Relaxed crystal structures

Pd2Au7 (P-31m), relaxed in r2SCAN:
{"group": "P-31m", "cell": {"a": 5.002, "c": 7.023}, "sites": [["Pd", "2c", "1/3", "2/3", 0], ["Au", "1a", 0, 0, 0], ["Au", "6k", 0.3357, 0, 0.329]]}

LiPd4Au4 (I4/mmm), relaxed in r2SCAN:
{"group": "I4/mmm", "cell": {"a": 8.439, "c": 3.992}, "sites": [["Li", "2a", 0, 0, 0], ["Pd", "8i", 0.3338, 0, 0], ["Au", "8h", 0.335, 0.335, 0]]}

Pd2Au (C2/c), relaxed in r2SCAN:
{"group": "C2/c", "cell": {"a": 8.362, "b": 4.87, "c": 5.45, "beta": 121.08}, "sites": [["Pd", "8f", 0.1662, 0.087, 0.2514], ["Au", "4e", 0, 0.5894, 0.25]]}

CaPd4Au3 (Pmma), relaxed in r2SCAN:
{"group": "Pmma", "cell": {"a": 9.268, "b": 6.027, "c": 4.882}, "sites": [["Ca", "2a", 0, 0, 0], ["Pd", "4h", 0, 0.2586, 0.5], ["Pd", "4k", 0.25, 0.2637, 0.1442], ["Au", "2b", 0, 0.5, 0], ["Au", "2e", 0.25, 0, 0.605], ["Au", "2f", 0.25, 0.5, 0.6493]]}

Li3PdAu4 (P4/mmm), relaxed in r2SCAN:
{"group": "P4/mmm", "cell": {"a": 2.841, "c": 15.072}, "sites": [["Li", "1a", 0, 0, 0], ["Li", "2g", 0, 0, 0.2461], ["Pd", "1b", 0, 0, 0.5], ["Au", "2h", 0.5, 0.5, 0.1221], ["Au", "2h", 0.5, 0.5, 0.3658]]}
